Relaxed point defects in HfYCaCu4Ge4 (Imm2)

Each is one defect in a periodic cell, named by the atoms that it adds and removes. Nearby atoms may have rearranged, and its site needn't be the most stable one. Unless it was free, the lattice is the bulk crystal's, which may come from another functional.

One Ca vacancy (Ca4Cu20Ge20Hf5Y5), relaxed in r2SCAN:
54
Lattice="-6.0979 3.3425 -6.8319 -6.0979 3.3425 6.8319 -4.0652 13.3699 0" pbc="T T T"
Y -8.137 6.715 -5.114
Y -8.13 13.37 -5.138
Cu -6.12 4.629 -4.473
Cu -6.076 8.74 -4.473
Cu -10.148 11.295 -4.481
Cu -10.171 15.447 -4.499
Ge -4.077 3.349 -3.833
Ge -8.118 10.021 -3.833
Ge -12.205 16.705 -3.831
Ge -10.155 13.368 -2.988
Ge -6.098 6.685 -2.869
Cu -8.153 5.386 -2.364
Cu -4.052 5.395 -2.346
Cu -8.144 7.975 -2.346
Cu -8.127 12.066 -2.348
Cu -12.184 14.662 -2.349
Cu -8.134 14.674 -2.348
Hf -6.1 3.41 -1.773
Hf -10.158 10.002 -1.788
Hf -6.095 9.96 -1.773
Ge -8.045 4.639 -0.082
Ge -4.157 4.649 -0.078
Ge -8.038 8.721 -0.078
Ge -4.15 8.731 -0.082
Ge -12.199 8.795 -0.077
Ge -8.147 11.216 -0.088
Ge -4.059 11.231 -0.09
Ge -12.193 11.26 -0.077
Ge -12.202 15.509 -0.09
Ge -8.114 15.524 -0.088
Ca -10.15 6.678 -0.024
Ca -10.149 13.387 -0.025
Ca -6.112 13.353 -0.025
Y -6.101 3.391 1.709
Y -10.156 9.997 1.718
Y -6.094 9.979 1.709
Cu -4.061 5.434 2.328
Cu -8.135 7.936 2.328
Cu -8.13 12.094 2.326
Cu -12.188 14.635 2.333
Cu -8.131 14.646 2.326
Cu -8.146 5.418 2.351
Ge -6.098 6.685 2.938
Ge -10.154 13.377 3.001
Ge -4.076 3.352 3.849
Ge -8.119 10.018 3.849
Ge -12.204 16.714 3.844
Cu -6.118 4.659 4.474
Cu -6.078 8.711 4.474
Cu -10.14 11.326 4.468
Cu -10.175 15.421 4.483
Hf -8.136 6.71 5.044
Hf -8.13 13.37 5.054
Ca -8.143 10.034 6.808

One Y vacancy (Ca5Cu20Ge20Hf5Y4), relaxed in r2SCAN:
54
Lattice="-6.0979 3.3425 -6.8319 -6.0979 3.3425 6.8319 -4.0652 13.3699 0" pbc="T T T"
Y -8.133 6.669 -5.132
Y -8.128 13.386 -5.132
Cu -6.104 4.607 -4.488
Cu -6.118 8.768 -4.51
Cu -10.143 11.287 -4.51
Cu -10.157 15.448 -4.488
Ge -4.064 3.346 -3.826
Ge -8.13 10.027 -3.827
Ge -12.197 16.709 -3.826
Ge -6.118 6.674 -2.981
Ge -10.142 13.381 -2.981
Cu -8.181 7.963 -2.373
Cu -8.079 12.092 -2.373
Cu -8.18 5.388 -2.334
Cu -4.064 5.387 -2.323
Cu -12.197 14.668 -2.323
Cu -8.081 14.667 -2.334
Hf -10.165 10.046 -1.795
Hf -6.095 10.009 -1.795
Hf -6.098 3.342 -1.73
Ge -8.083 4.555 -0.056
Ca -10.16 6.667 -0.059
Ge -12.193 8.8 -0.127
Ge -8.135 8.795 -0.104
Ge -4.059 8.793 -0.081
Ge -12.202 11.262 -0.081
Ge -8.126 11.26 -0.104
Ge -4.068 11.255 -0.127
Ca -6.101 13.387 -0.059
Ge -8.178 15.5 -0.056
Ge -4.106 4.555 -0.037
Ca -6.097 6.667 0
Ca -10.164 13.388 0
Ge -12.155 15.5 -0.037
Y -10.169 10.029 1.712
Y -6.092 10.026 1.712
Cu -8.085 5.413 2.318
Cu -8.142 7.949 2.309
Cu -8.119 12.106 2.309
Cu -8.176 14.642 2.318
Cu -4.109 5.389 2.361
Cu -12.152 14.666 2.361
Ge -6.094 6.756 3.008
Ge -10.167 13.299 3.008
Ge -4.131 3.307 3.751
Ge -12.13 16.748 3.751
Ge -8.13 10.027 3.854
Cu -6.071 4.654 4.388
Cu -10.19 15.401 4.388
Cu -6.079 8.755 4.492
Cu -10.182 11.3 4.492
Hf -8.128 6.69 5.032
Hf -8.133 13.364 5.032
Ca -8.13 10.027 6.822

One Hf vacancy (Ca5Cu20Ge20Hf4Y5), relaxed in r2SCAN:
54
Lattice="-6.0979 3.3425 -6.8319 -6.0979 3.3425 6.8319 -4.0652 13.3699 0" pbc="T T T"
Y -8.099 6.678 -5.096
Y -8.162 13.377 -5.096
Cu -6.081 8.757 -4.478
Cu -10.18 11.298 -4.478
Cu -6.07 4.607 -4.422
Cu -10.191 15.448 -4.422
Ge -8.13 10.027 -3.842
Ge -4.094 3.313 -3.744
Ge -12.167 16.742 -3.744
Ge -6.092 6.711 -2.982
Ge -10.169 13.344 -2.982
Cu -4.039 5.393 -2.361
Cu -12.222 14.662 -2.361
Cu -8.18 5.415 -2.33
Cu -8.136 7.99 -2.345
Cu -8.125 12.065 -2.345
Cu -8.081 14.64 -2.33
Hf -10.162 10.039 -1.792
Hf -6.099 10.016 -1.792
Ge -8.179 4.571 -0.072
Ge -4.024 4.561 -0.09
Ge -12.187 8.804 -0.081
Ge -8.132 8.797 -0.077
Ge -4.076 8.793 -0.085
Ge -12.185 11.262 -0.085
Ge -8.129 11.258 -0.077
Ge -4.074 11.25 -0.081
Ge -12.237 15.494 -0.09
Ge -8.082 15.484 -0.072
Ca -10.18 6.683 0.005
Ca -6.104 6.655 -0.04
Ca -10.157 13.4 -0.04
Ca -6.081 13.372 0.005
Y -6.098 3.342 1.638
Y -10.165 10.025 1.715
Y -6.096 10.03 1.715
Cu -8.164 5.412 2.336
Cu -4.048 5.428 2.312
Cu -8.155 7.935 2.336
Cu -8.106 12.12 2.336
Cu -12.212 14.626 2.312
Cu -8.097 14.642 2.336
Ge -6.104 6.673 2.991
Ge -10.157 13.382 2.991
Ge -4.085 3.377 3.831
Ge -8.13 10.027 3.824
Ge -12.176 16.678 3.831
Cu -6.114 4.641 4.469
Cu -6.105 8.729 4.477
Cu -10.156 11.326 4.477
Cu -10.147 15.414 4.469
Hf -8.12 6.689 5.056
Hf -8.141 13.366 5.056
Ca -8.13 10.027 6.795

One Cu vacancy (Ca5Cu19Ge20Hf5Y5), relaxed in r2SCAN:
54
Lattice="-6.0979 3.3425 -6.8319 -6.0979 3.3425 6.8319 -4.0652 13.3699 0" pbc="T T T"
Y -8.069 6.549 -5.102
Y -8.135 13.36 -5.106
Cu -10.152 11.278 -4.555
Cu -6.1 8.742 -4.461
Cu -10.176 15.495 -4.446
Ge -4.117 3.404 -3.839
Ge -8.13 10.068 -3.823
Ge -12.163 16.779 -3.838
Ge -6.102 6.693 -2.953
Ge -10.167 13.344 -2.986
Cu -8.163 8.001 -2.39
Cu -12.247 14.693 -2.412
Cu -8.099 14.687 -2.403
Cu -8.106 5.402 -2.295
Cu -4.103 5.397 -2.285
Cu -8.14 12.094 -2.281
Hf -6.104 3.396 -1.806
Hf -6.109 10.033 -1.776
Hf -10.178 10.099 -1.797
Ge -12.203 8.801 -0.187
Ge -8.147 8.801 -0.118
Ge -4.053 8.814 -0.107
Ge -12.202 11.253 -0.053
Ge -12.2 15.493 -0.13
Ge -8.128 15.484 -0.136
Ge -8.136 4.584 -0.027
Ge -4.045 4.566 -0.02
Ca -10.183 6.693 -0.034
Ca -6.092 6.693 -0.016
Ge -8.161 11.253 -0.014
Ge -4.081 11.27 -0.032
Ca -10.172 13.369 -0.023
Ca -6.102 13.365 -0.027
Y -10.237 9.899 1.732
Y -6.11 9.992 1.719
Y -10.16 16.655 1.705
Cu -8.171 7.911 2.246
Cu -12.205 14.613 2.269
Cu -8.114 14.586 2.252
Cu -4.057 5.383 2.411
Cu -8.13 5.393 2.452
Cu -8.146 12.06 2.455
Ge -6.101 6.767 2.982
Ge -10.168 13.416 3.007
Ge -4.06 3.262 3.835
Ge -8.156 9.941 3.847
Ge -12.193 16.636 3.845
Cu -6.094 4.669 4.366
Cu -10.149 11.348 4.448
Cu -6.096 8.774 4.536
Cu -10.164 15.434 4.544
Hf -8.124 6.748 5.028
Hf -8.131 13.427 5.051
Ca -8.13 10.024 6.818

One Ge vacancy (Ca5Cu20Ge19Hf5Y5), relaxed in r2SCAN:
54
Lattice="-6.0979 3.3425 -6.8319 -6.0979 3.3425 6.8319 -4.0652 13.3699 0" pbc="T T T"
Y -8.099 6.695 -5.07
Y -8.13 13.37 -5.115
Cu -10.185 11.289 -4.569
Cu -10.162 15.414 -4.506
Cu -6.094 4.627 -4.279
Cu -6.102 8.743 -4.279
Ge -4.058 3.282 -3.839
Ge -8.137 10.088 -3.839
Ge -12.189 16.659 -3.824
Ge -10.184 13.335 -2.976
Cu -4.123 5.331 -2.437
Cu -8.072 5.356 -2.442
Cu -8.073 8.039 -2.437
Cu -8.133 12.098 -2.317
Cu -12.251 14.624 -2.322
Cu -8.128 14.642 -2.317
Hf -10.184 10.092 -1.786
Hf -6.102 10.129 -1.805
Hf -10.159 16.61 -1.805
Ca -6.098 6.685 -0.338
Ge -8.117 4.565 -0.137
Ge -4.054 4.557 -0.118
Ge -8.142 8.813 -0.118
Ge -4.079 8.804 -0.137
Ge -4.061 11.265 -0.069
Ge -12.2 15.475 -0.069
Ca -10.127 6.686 -0.039
Ca -2.069 6.684 -0.039
Ge -12.187 8.795 -0.021
Ge -12.204 11.26 -0.021
Ge -8.151 11.269 -0.048
Ca -10.175 13.371 -0.001
Ca -6.085 13.368 -0.001
Ge -8.11 15.47 -0.048
Y -6.081 3.356 1.713
Y -6.115 10.014 1.713
Y -10.195 10.017 1.761
Cu -8.108 5.424 2.263
Cu -4.057 5.431 2.32
Cu -8.139 7.939 2.32
Cu -12.197 14.668 2.325
Cu -8.153 12.102 2.356
Cu -8.108 14.637 2.356
Ge -6.098 6.685 2.964
Ge -10.17 13.423 3.008
Ge -4.003 3.362 3.842
Ge -8.192 10.008 3.842
Ge -12.175 16.747 3.856
Cu -10.222 11.356 4.39
Cu -6.039 4.661 4.505
Cu -6.157 8.709 4.505
Cu -10.108 15.458 4.509
Hf -8.109 6.62 5.046
Hf -8.13 13.37 5.053
